Relaxed structures from a DFT study of Cu at the (20-21)[1-210] symmetric tilt grain boundary in hcp Ru

They can include metastable forms and reference structures, such as a clean host or a free molecule. Learned potentials proposed many of the starting structures, and made any amorphous part.

A bicrystal and its third vector (CuRu131), relaxed in r2SCAN:
132
Lattice="8.1123 0 0 -4.0562 8.8405 0 0 0 25.0698" pbc="T T T"
Ru 1.35 1.645 0
Ru 4.055 1.643 0
Ru 6.759 1.645 0
Ru -1.355 8.217 0
Ru 1.352 8.217 0
Ru 4.055 8.217 0
Ru -1.353 4.109 1.174
Ru 1.351 4.109 1.174
Ru 4.055 4.108 1.173
Ru -2.706 6.348 1.331
Ru -0.001 6.348 1.331
Ru 2.704 6.348 1.331
Ru 1.35 0.001 2.203
Ru 6.759 0.001 2.203
Ru -0.002 8.839 2.203
Ru -0.001 2.246 2.371
Ru 2.703 2.246 2.369
Ru 5.407 2.246 2.369
Ru -0.002 4.712 3.387
Ru 2.702 4.712 3.388
Ru 5.407 4.712 3.388
Ru -1.354 6.993 3.52
Ru 1.351 6.993 3.52
Ru 4.055 6.993 3.52
Ru -0.002 0.61 4.482
Ru 2.702 0.611 4.481
Ru 5.407 0.611 4.481
Ru 1.352 2.861 4.662
Ru 4.055 2.861 4.66
Ru 6.758 2.861 4.662
Ru -1.355 5.348 5.613
Ru 1.351 5.348 5.613
Ru 4.054 5.344 5.61
Ru -2.706 7.606 5.81
Ru -0.001 7.609 5.805
Ru 2.703 7.606 5.81
Ru 1.352 1.227 6.726
Ru 4.055 1.227 6.726
Ru 6.757 1.228 6.726
Ru -0.001 3.486 6.92
Ru 2.702 3.492 6.925
Ru 5.408 3.492 6.925
Ru -2.698 5.982 7.884
Ru -0.002 5.971 7.876
Ru 2.695 5.982 7.884
Ru -1.353 8.229 8.049
Ru 1.351 8.229 8.049
Ru 4.055 8.227 8.051
Ru -0.002 1.831 9.018
Ru 2.706 1.846 9.012
Ru 5.403 1.845 9.013
Ru -1.353 4.108 9.147
Ru 1.35 4.109 9.147
Ru 4.055 4.115 9.155
Ru -1.358 6.587 10.138
Ru 1.355 6.588 10.139
Ru 4.054 6.588 10.165
Ru 4.055 0.001 10.338
Ru -2.699 8.835 10.334
Ru 2.698 8.835 10.333
Ru 1.353 2.483 11.207
Ru 4.055 2.478 11.214
Ru 6.755 2.482 11.207
Ru -0.001 4.72 11.396
Ru 2.701 4.729 11.356
Ru 5.41 4.73 11.355
Ru -0.001 0.617 12.536
Ru 2.677 0.62 12.535
Ru 5.433 0.62 12.536
Ru -2.73 7.177 12.535
Cu -0.002 7.16 12.534
Ru 2.727 7.177 12.533
Ru -0.002 4.721 13.674
Ru 2.7 4.731 13.716
Ru 5.408 4.73 13.715
Ru 1.355 2.482 13.863
Ru 4.055 2.478 13.855
Ru 6.756 2.482 13.862
Ru 4.054 0.001 14.733
Ru -2.701 8.835 14.737
Ru 2.696 8.835 14.736
Ru -1.358 6.588 14.931
Ru 1.355 6.588 14.932
Ru 4.055 6.588 14.905
Ru -1.353 4.109 15.923
Ru 1.35 4.108 15.923
Ru 4.055 4.115 15.915
Ru -0.001 1.83 16.052
Ru 2.707 1.845 16.057
Ru 5.404 1.845 16.057
Ru -1.354 8.229 17.022
Ru 1.35 8.229 17.022
Ru 4.054 8.227 17.02
Ru -2.698 5.982 17.185
Ru -0.001 5.972 17.194
Ru 2.695 5.982 17.185
Ru 2.701 3.492 18.145
Ru 5.407 3.492 18.146
Ru -0.002 3.486 18.15
Ru 1.352 1.228 18.343
Ru 4.055 1.227 18.343
Ru 6.758 1.227 18.343
Ru -2.706 7.607 19.26
Ru -0.002 7.609 19.265
Ru 2.703 7.607 19.26
Ru -1.354 5.349 19.456
Ru 1.352 5.349 19.457
Ru 4.055 5.344 19.459
Ru 1.352 2.861 20.408
Ru 4.055 2.862 20.41
Ru 6.757 2.861 20.408
Ru -0.001 0.611 20.587
Ru 2.703 0.611 20.589
Ru 5.408 0.611 20.589
Ru 4.055 6.994 21.55
Ru -1.354 6.993 21.55
Ru 1.351 6.993 21.551
Ru -0.001 4.713 21.682
Ru 2.703 4.713 21.681
Ru 5.407 4.712 21.681
Ru -0.002 2.246 22.699
Ru 2.702 2.246 22.701
Ru 5.406 2.246 22.701
Ru 1.351 0.001 22.867
Ru 6.76 0.001 22.867
Ru -0.001 8.839 22.867
Ru -2.706 6.348 23.739
Ru -0.001 6.348 23.739
Ru 2.704 6.348 23.739
Ru -1.353 4.109 23.895
Ru 1.351 4.109 23.895
Ru 4.055 4.108 23.896

A bicrystal and its third vector (CuRu43), relaxed in r2SCAN:
44
Lattice="2.7041 0 0 -1.352 8.8405 0.0001 0.0004 0.0004 25.0633" pbc="T T T"
Ru 1.352 1.645 0
Ru 1.352 8.221 0
Ru 1.352 4.113 1.174
Ru 0.001 6.352 1.33
Ru 1.352 0.004 2.205
Ru 0 2.25 2.369
Ru 0 4.719 3.392
Ru 1.352 6.996 3.519
Ru 0 0.616 4.482
Ru 1.352 2.866 4.656
Ru 1.352 5.351 5.612
Ru 0 7.611 5.808
Ru 1.352 1.234 6.726
Ru 0 3.499 6.925
Ru 0 5.991 7.903
Ru 1.352 8.244 8.035
Ru 0 1.841 9.016
Ru 1.352 4.1 9.147
Ru 1.352 6.59 10.128
Ru 1.352 0.002 10.338
Ru 1.353 2.472 11.215
Ru 0 4.729 11.382
Ru 0 0.605 12.532
Cu 0 7.149 12.532
Ru 0 4.731 13.681
Ru 1.352 2.473 13.848
Ru 1.352 0.003 14.726
Ru 1.352 6.591 14.936
Ru 1.352 4.101 15.916
Ru 0 1.842 16.047
Ru 1.352 8.245 17.029
Ru 0 5.992 17.161
Ru 0 3.5 18.138
Ru 1.352 1.235 18.338
Ru 0 7.612 19.255
Ru 1.352 5.352 19.452
Ru 1.352 2.867 20.408
Ru 0 0.617 20.582
Ru 1.352 6.997 21.545
Ru 0 4.719 21.67
Ru 0 2.251 22.694
Ru 1.352 0.004 22.859
Ru 0 6.352 23.733
Ru 1.352 4.114 23.89
